Relaxed structures from a DFT study of one V atom on free-standing monolayer 1H-MoS2 with a 21.8° tilt boundary of pentagons and heptagons, with Mo-Mo bonds

They can include metastable forms and reference structures, such as a clean host or a free molecule. Learned potentials proposed many of the starting structures, and made any amorphous part.

A slab (Mo40S80V, net moment 3 μB), relaxed in r2SCAN+rVV10:
121
Lattice="16.932 0 0 0 20.971 0 0 0 17" pbc="T T F"
S 4.821 9.436 6.802
S 13.275 9.448 6.785
S 4.822 11.534 6.802
S 13.275 11.522 6.786
S 3.585 1.438 6.879
S 12.153 1.436 6.875
S 9.017 2.277 6.875
S 6.093 3.297 6.913
S 2.978 4.429 6.929
S 11.475 4.419 6.925
S 8.447 5.468 6.883
S 16.924 5.488 6.944
S 5.452 6.459 6.885
S 13.934 6.515 6.929
S 2.387 7.429 6.868
S 10.851 7.426 6.854
S 7.876 8.707 6.922
S 16.354 8.696 6.936
S 1.893 10.485 6.891
S 10.366 10.485 6.865
S 7.876 12.265 6.922
S 16.355 12.274 6.936
S 2.387 13.541 6.868
S 10.851 13.545 6.854
S 5.453 14.512 6.885
S 13.934 14.455 6.929
S 8.447 15.503 6.883
S 16.924 15.482 6.944
S 2.978 16.541 6.929
S 11.475 16.552 6.925
S 6.093 17.674 6.912
S 9.017 18.695 6.875
S 3.584 19.534 6.879
S 12.154 19.534 6.875
S 6.54 0 6.95
S 0.511 2.36 6.963
S 14.577 3.355 6.966
S 14.577 17.615 6.965
S 0.511 18.61 6.962
S 15.162 0 7.136
Mo 7.242 1.816 8.448
Mo 9.626 4.089 8.45
Mo 6.67 5.076 8.441
Mo 9.06 7.206 8.439
Mo 6.084 8.188 8.437
Mo 11.461 9.075 8.447
Mo 8.618 10.486 8.435
Mo 11.461 11.896 8.447
Mo 6.085 12.782 8.437
Mo 9.06 13.765 8.439
Mo 6.67 15.895 8.441
Mo 9.626 16.882 8.45
Mo 7.242 19.155 8.448
Mo 4.637 0 8.483
Mo 13.147 0 8.509
Mo 1.877 1.234 8.517
Mo 10.411 1.167 8.457
Mo 4.269 3.1 8.46
Mo 12.749 3.115 8.49
Mo 1.181 4.125 8.517
Mo 15.132 5.133 8.5
Mo 3.628 6.131 8.461
Mo 12.08 6.143 8.461
Mo 0.61 7.232 8.478
Mo 14.588 8.268 8.465
Mo 3.011 9.072 8.452
Mo 0.116 10.485 8.461
Mo 3.011 11.898 8.452
Mo 14.588 12.702 8.465
Mo 0.61 13.738 8.478
Mo 3.628 14.839 8.461
Mo 12.081 14.828 8.461
Mo 15.132 15.838 8.5
Mo 1.181 16.845 8.517
Mo 4.268 17.87 8.46
Mo 12.749 17.856 8.49
Mo 1.876 19.736 8.516
Mo 10.412 19.803 8.457
Mo 15.703 1.963 8.591
Mo 15.703 19.007 8.591
S 7.875 8.711 9.95
S 7.875 12.261 9.95
S 6.572 0 9.963
S 9.006 2.286 10.021
S 6.111 3.309 9.982
S 3.037 4.447 10.025
S 11.443 4.439 10.007
S 8.44 5.477 9.999
S 5.473 6.468 10.004
S 13.91 6.543 10.021
S 10.832 7.437 10.042
S 16.349 8.714 9.998
S 1.904 10.485 10.018
S 10.354 10.486 10.018
S 16.349 12.256 9.998
S 10.832 13.535 10.042
S 13.91 14.427 10.02
S 5.474 14.503 10.003
S 8.44 15.494 9.999
S 3.037 16.523 10.025
S 11.443 16.532 10.007
S 6.11 17.662 9.982
S 9.006 18.686 10.02
V 0.336 0 10.104
S 14.996 -0.001 10.108
S 3.643 1.477 10.079
S 12.084 1.451 10.091
S 14.516 3.419 10.082
S 16.917 5.532 10.053
S 2.409 7.444 10.059
S 4.836 9.437 10.082
S 13.257 9.449 10.128
S 4.837 11.533 10.082
S 13.257 11.521 10.128
S 2.409 13.527 10.059
S 16.918 15.438 10.052
S 14.516 17.552 10.082
S 3.642 19.494 10.079
S 12.085 19.519 10.091
S 0.523 2.398 10.214
S 0.522 18.572 10.214

A slab (Mo40S80V, net moment 1 μB), relaxed in r2SCAN+rVV10:
121
Lattice="16.932 0 0 0 20.971 0 0 0 17" pbc="T T F"
S 4.822 9.435 6.803
S 13.276 9.448 6.787
S 4.825 11.532 6.803
S 13.276 11.522 6.786
S 3.588 1.437 6.88
S 12.154 1.437 6.877
S 9.019 2.278 6.877
S 6.096 3.297 6.915
S 2.98 4.429 6.93
S 11.476 4.42 6.927
S 8.448 5.469 6.885
S 16.926 5.489 6.945
S 5.454 6.458 6.886
S 13.935 6.515 6.93
S 2.388 7.429 6.869
S 10.852 7.426 6.855
S 7.876 8.708 6.923
S 16.356 8.697 6.937
S 1.895 10.485 6.892
S 10.368 10.486 6.866
S 7.879 12.265 6.922
S 16.357 12.274 6.936
S 2.39 13.54 6.868
S 10.853 13.545 6.855
S 5.455 14.511 6.886
S 13.936 14.455 6.929
S 8.449 15.503 6.883
S 16.927 15.481 6.944
S 2.981 16.541 6.929
S 11.477 16.551 6.926
S 6.096 17.674 6.914
S 9.019 18.694 6.877
S 3.588 19.534 6.879
S 12.155 19.535 6.876
S 6.544 0 6.953
S 0.514 2.362 6.964
S 14.578 3.356 6.966
S 14.579 17.614 6.965
S 0.514 18.608 6.962
S 15.163 0 7.136
Mo 6.672 5.076 8.442
Mo 9.061 7.207 8.441
Mo 6.085 8.187 8.439
Mo 11.463 9.076 8.448
Mo 8.62 10.488 8.436
Mo 11.463 11.896 8.447
Mo 6.088 12.781 8.438
Mo 9.062 13.766 8.44
Mo 6.673 15.895 8.441
Mo 7.245 19.154 8.45
Mo 4.64 0 8.485
Mo 13.149 0 8.51
Mo 1.88 1.235 8.517
Mo 10.413 1.168 8.458
Mo 7.244 1.817 8.45
Mo 4.27 3.1 8.461
Mo 12.751 3.115 8.491
Mo 1.182 4.126 8.518
Mo 9.627 4.09 8.452
Mo 15.133 5.133 8.501
Mo 3.629 6.131 8.462
Mo 12.082 6.144 8.463
Mo 0.611 7.233 8.479
Mo 14.589 8.269 8.466
Mo 3.012 9.072 8.453
Mo 0.117 10.485 8.461
Mo 3.014 11.898 8.453
Mo 14.59 12.702 8.466
Mo 0.612 13.737 8.478
Mo 3.631 14.839 8.461
Mo 12.083 14.827 8.462
Mo 15.134 15.837 8.5
Mo 1.183 16.844 8.517
Mo 9.628 16.882 8.451
Mo 4.271 17.87 8.46
Mo 12.751 17.856 8.49
Mo 1.88 19.736 8.515
Mo 10.414 19.804 8.458
Mo 15.705 1.964 8.591
Mo 15.705 19.006 8.59
S 6.575 -0.001 9.965
S 9.008 2.286 10.023
S 6.112 3.309 9.984
S 3.038 4.447 10.027
S 11.445 4.439 10.008
S 8.442 5.478 10.001
S 5.475 6.468 10.005
S 13.911 6.543 10.022
S 10.833 7.437 10.043
S 7.875 8.712 9.95
S 16.351 8.715 9.999
S 1.905 10.486 10.019
S 10.356 10.486 10.019
S 7.878 12.262 9.951
S 16.351 12.256 9.999
S 10.835 13.535 10.042
S 13.912 14.428 10.02
S 5.476 14.502 10.004
S 8.443 15.494 10
S 3.039 16.523 10.026
S 11.446 16.532 10.007
S 6.112 17.661 9.983
S 9.008 18.685 10.022
V 0.341 -0.001 10.105
S 15.001 -0.001 10.108
S 3.645 1.477 10.082
S 12.087 1.452 10.092
S 14.518 3.419 10.083
S 16.919 5.533 10.054
S 2.41 7.444 10.06
S 4.837 9.436 10.083
S 13.259 9.45 10.129
S 4.839 11.532 10.083
S 13.259 11.521 10.128
S 2.411 13.526 10.059
S 16.92 15.437 10.052
S 14.519 17.552 10.082
S 3.644 19.494 10.08
S 12.087 19.519 10.091
S 0.524 2.399 10.214
S 0.525 18.571 10.213

A slab (Mo40S80V, net moment 1 μB), relaxed in r2SCAN+rVV10:
121
Lattice="16.932 0 0 0 20.971 0 0 0 17" pbc="T T F"
S 3.845 1.44 6.834
S 13.273 9.451 6.828
S 13.273 11.521 6.829
S 3.845 19.53 6.835
S 12.044 1.454 6.896
S 9.019 2.36 6.902
S 14.46 3.416 6.887
S 11.437 4.458 6.947
S 8.442 5.522 6.937
S 5.426 6.482 6.938
S 2.367 7.409 6.905
S 10.843 7.449 6.903
S 4.79 9.437 6.858
S 1.871 10.486 6.934
S 10.357 10.486 6.924
S 4.789 11.535 6.859
S 10.843 13.523 6.905
S 2.367 13.562 6.907
S 5.426 14.489 6.941
S 8.442 15.449 6.94
S 11.437 16.513 6.95
S 14.46 17.554 6.889
S 9.019 18.61 6.904
S 12.044 19.515 6.897
S 6.787 -0.001 7.011
S 14.989 -0.001 7.005
S 0.499 2.012 7.007
S 6.144 3.381 6.95
S 2.985 4.382 6.954
S 16.93 5.388 6.959
S 13.927 6.526 6.958
S 7.852 8.725 6.985
S 16.357 8.671 6.973
S 7.852 12.248 6.986
S 16.357 12.301 6.975
S 13.926 14.445 6.961
S 16.93 15.583 6.962
S 2.985 16.588 6.957
S 6.144 17.589 6.953
S 0.5 18.958 7.008
Mo 4.881 0 8.5
Mo 13.045 -0.001 8.499
V 16.901 0 8.5
Mo 2.267 1.165 8.5
Mo 10.322 1.178 8.499
Mo 7.314 1.916 8.499
Mo 15.458 2.014 8.499
Mo 4.343 3.128 8.498
Mo 12.689 3.124 8.498
Mo 1.181 3.973 8.498
Mo 9.619 4.129 8.498
Mo 6.676 5.132 8.498
Mo 15.106 5.092 8.498
Mo 3.591 6.104 8.498
Mo 12.075 6.156 8.498
Mo 0.595 7.164 8.499
Mo 9.058 7.239 8.498
Mo 6.053 8.202 8.499
Mo 14.59 8.262 8.499
Mo 2.972 9.061 8.499
Mo 11.466 9.082 8.499
Mo 0.1 10.486 8.5
Mo 8.607 10.486 8.5
Mo 2.972 11.909 8.5
Mo 11.466 11.889 8.5
Mo 14.589 12.708 8.501
Mo 6.053 12.768 8.501
Mo 9.058 13.733 8.501
Mo 0.594 13.807 8.501
Mo 12.075 14.815 8.501
Mo 3.591 14.866 8.501
Mo 6.676 15.838 8.501
Mo 15.106 15.879 8.501
Mo 9.619 16.841 8.501
Mo 1.181 16.997 8.501
Mo 4.342 17.842 8.501
Mo 12.689 17.847 8.5
Mo 15.459 18.956 8.5
Mo 7.314 19.054 8.5
Mo 2.267 19.807 8.5
Mo 10.322 19.792 8.5
S 6.788 0 9.989
S 14.99 0 9.995
S 0.499 2.013 9.991
S 6.144 3.382 10.046
S 2.985 4.382 10.043
S 11.437 4.458 10.049
S 16.93 5.388 10.037
S 13.926 6.526 10.039
S 7.852 8.724 10.013
S 16.357 8.67 10.025
S 7.852 12.247 10.014
S 16.357 12.3 10.026
S 13.926 14.444 10.041
S 16.93 15.583 10.04
S 2.985 16.589 10.045
S 6.144 17.59 10.049
S 0.499 18.958 9.993
S 12.044 1.455 10.101
S 9.019 2.361 10.094
S 14.459 3.417 10.11
S 8.442 5.522 10.059
S 5.426 6.481 10.059
S 2.367 7.408 10.093
S 10.843 7.448 10.094
S 4.79 9.436 10.139
S 1.87 10.485 10.065
S 10.357 10.485 10.075
S 4.79 11.534 10.142
S 10.843 13.523 10.096
S 2.367 13.562 10.095
S 5.426 14.488 10.061
S 8.443 15.449 10.062
S 11.437 16.513 10.051
S 14.459 17.555 10.112
S 9.019 18.611 10.096
S 12.044 19.516 10.103
S 3.845 1.441 10.165
S 13.273 9.45 10.169
S 13.273 11.52 10.172
S 3.845 19.531 10.167
